Relaxed crystal structures

Co2Ir (P-3m1), relaxed in r2SCAN:
{"group": "P-3m1", "cell": {"a": 2.622, "c": 12.432}, "sites": [["Ir", "2d", "1/3", "2/3", 0.0925], ["Co", "2c", 0, 0, 0.2615], ["Co", "2d", "1/3", "2/3", 0.5793]]}

Co5Ir (P-3m1), relaxed in r2SCAN:
{"group": "P-3m1", "cell": {"a": 2.57, "c": 24.493}, "sites": [["Ir", "2d", "1/3", "2/3", 0.0478], ["Co", "2c", 0, 0, 0.1349], ["Co", "2d", "1/3", "2/3", 0.2148], ["Co", "2d", "1/3", "2/3", 0.7036], ["Co", "2c", 0, 0, 0.3779], ["Co", "2d", "1/3", "2/3", 0.4593]]}

Co11Ir2 (R-3m), relaxed in r2SCAN:
{"group": "R-3m", "cell": {"a": 2.565, "c": 79.556}, "sites": [["Ir", "6c", 0, 0, 0.1814], ["Co", "6c", 0, 0, 0.4585], ["Co", "6c", 0, 0, 0.2329], ["Co", "6c", 0, 0, 0.0753], ["Co", "6c", 0, 0, 0.3835], ["Co", "6c", 0, 0, 0.3082], ["Co", "3a", 0, 0, 0]]}

Co5Ir (R-3m), relaxed in r2SCAN:
{"group": "R-3m", "cell": {"a": 2.57, "c": 73.498}, "sites": [["Ir", "6c", 0, 0, 0.3174], ["Co", "6c", 0, 0, 0.3783], ["Co", "6c", 0, 0, 0.2617], ["Co", "6c", 0, 0, 0.0988], ["Co", "6c", 0, 0, 0.4593], ["Co", "6c", 0, 0, 0.1802]]}

Co16Ir3 (P-3m1), relaxed in r2SCAN:
{"group": "P-3m1", "cell": {"a": 2.566, "c": 38.713}, "sites": [["Ir", "1a", 0, 0, 0], ["Ir", "2d", "1/3", "2/3", 0.47], ["Co", "2d", "1/3", "2/3", 0.0559], ["Co", "2c", 0, 0, 0.1063], ["Co", "2d", "1/3", "2/3", 0.842], ["Co", "2d", "1/3", "2/3", 0.2095], ["Co", "2c", 0, 0, 0.261], ["Co", "2d", "1/3", "2/3", 0.6875], ["Co", "2d", "1/3", "2/3", 0.3642], ["Co", "2c", 0, 0, 0.4148]]}

Co5Ir (R3m), relaxed in r2SCAN:
{"group": "R3m", "cell": {"a": 2.569, "c": 110.152}, "sites": [["Ir", "3a", 0, 0, 0], ["Ir", "3a", 0, 0, 0.8318], ["Ir", "3a", 0, 0, 0.5197], ["Co", "3a", 0, 0, 0.6863], ["Co", "3a", 0, 0, 0.0373], ["Co", "3a", 0, 0, 0.3888], ["Co", "3a", 0, 0, 0.7403], ["Co", "3a", 0, 0, 0.0917], ["Co", "3a", 0, 0, 0.4431], ["Co", "3a", 0, 0, 0.7946], ["Co", "3a", 0, 0, 0.1457], ["Co", "3a", 0, 0, 0.2057], ["Co", "3a", 0, 0, 0.5568], ["Co", "3a", 0, 0, 0.9083], ["Co", "3a", 0, 0, 0.2597], ["Co", "3a", 0, 0, 0.6112], ["Co", "3a", 0, 0, 0.9627], ["Co", "3a", 0, 0, 0.3137]]}

Co3Ir (R-3m), relaxed in r2SCAN:
{"group": "R-3m", "cell": {"a": 5.177, "c": 73.827}, "sites": [["Ir", "6c", 0, 0, 0.3494], ["Ir", "18h", 0.4999, 0.5001, 0.3491], ["Co", "6c", 0, 0, 0.0446], ["Co", "18h", 0.5005, 0.4995, 0.0445], ["Co", "6c", 0, 0, 0.404], ["Co", "18h", 0.4994, 0.5006, 0.4043], ["Co", "6c", 0, 0, 0.235], ["Co", "18h", 0.497, 0.503, 0.2357], ["Ir", "6c", 0, 0, 0.1253], ["Co", "18h", 0.4969, 0.5031, 0.1248], ["Ir", "6c", 0, 0, 0.1806], ["Co", "18h", 0.4954, 0.5046, 0.1804]]}

Co19Ir5 (R-3m), relaxed in r2SCAN:
{"group": "R-3m", "cell": {"a": 5.155, "c": 73.763}, "sites": [["Ir", "6c", 0, 0, 0.3176], ["Ir", "18h", 0.5, 0.5, 0.3174], ["Co", "6c", 0, 0, 0.0447], ["Co", "18h", 0.5003, 0.4997, 0.0447], ["Co", "6c", 0, 0, 0.2621], ["Co", "18h", 0.5001, 0.4999, 0.2622], ["Co", "6c", 0, 0, 0.4314], ["Co", "18h", 0.5007, 0.4993, 0.4317], ["Co", "6c", 0, 0, 0.1258], ["Co", "18h", 0.4974, 0.5026, 0.1251], ["Ir", "6c", 0, 0, 0.1803], ["Co", "18h", 0.4971, 0.5029, 0.181]]}

Co19Ir5 (P-6m2), relaxed in r2SCAN:
{"group": "P-6m2", "cell": {"a": 5.116, "c": 12.292}, "sites": [["Co", "1c", "1/3", "2/3", 0], ["Co", "3j", 0.8375, 0.1625, 0], ["Ir", "2i", "2/3", "1/3", 0.1657], ["Co", "6n", 0.1645, 0.8355, 0.1628], ["Ir", "2h", "1/3", "2/3", 0.3317], ["Co", "6n", 0.8378, 0.1622, 0.3325], ["Ir", "1f", "2/3", "1/3", 0.5], ["Co", "3k", 0.1627, 0.8373, 0.5]]}

Co19Ir5 (P-3m1), relaxed in r2SCAN:
{"group": "P-3m1", "cell": {"a": 5.122, "c": 12.54}, "sites": [["Co", "1a", 0, 0, 0], ["Co", "3e", 0.5, 0, 0], ["Ir", "2d", "1/3", "2/3", 0.1652], ["Co", "6i", 0.8355, 0.1645, 0.1632], ["Ir", "2d", "1/3", "2/3", 0.6685], ["Co", "6i", 0.8335, 0.1665, 0.6677], ["Ir", "1b", 0, 0, 0.5], ["Co", "3f", 0.5, 0, 0.5]]}
